Relaxed crystal structures

RbErZnSe3 (Cmcm), relaxed in r2SCAN+rVV10:
{"group": "Cmcm", "cell": {"a": 4.088, "b": 15.031, "c": 10.79}, "sites": [["Rb", "4c", 0, 0.2565, 0.25], ["Er", "4a", 0, 0, 0], ["Zn", "4c", 0, 0.54, 0.25], ["Se", "4c", 0, 0.9402, 0.25], ["Se", "8f", 0, 0.3761, 0.5584]]}

Rb2ZnSiO4 (I-4), relaxed in r2SCAN+rVV10:
{"group": "I-4", "cell": {"a": 5.688, "c": 7.578}, "sites": [["Zn", "2a", 0, 0, 0], ["Si", "2c", 0, 0.5, 0.25], ["Rb", "2b", 0, 0, 0.5], ["Rb", "2d", 0, 0.5, 0.75], ["O", "8g", 0.0939, 0.2795, 0.1303]]}

MgZnSi2N4 (Pc), relaxed in r2SCAN+rVV10:
{"group": "Pn", "cell": {"a": 6.338, "b": 5.239, "c": 4.998, "beta": 90.09}, "sites": [["Zn", "2a", 0.625, 0.8333, 0], ["Mg", "2a", 0.8777, 0.3326, 0.994], ["Si", "2a", 0.1265, 0.8234, 0.0028], ["Si", "2a", 0.376, 0.3195, 0.0026], ["N", "2a", 0.0972, 0.8059, 0.3488], ["N", "2a", 0.4031, 0.2999, 0.3494], ["N", "2a", 0.6555, 0.8584, 0.4076], ["N", "2a", 0.8479, 0.3587, 0.4118]]}
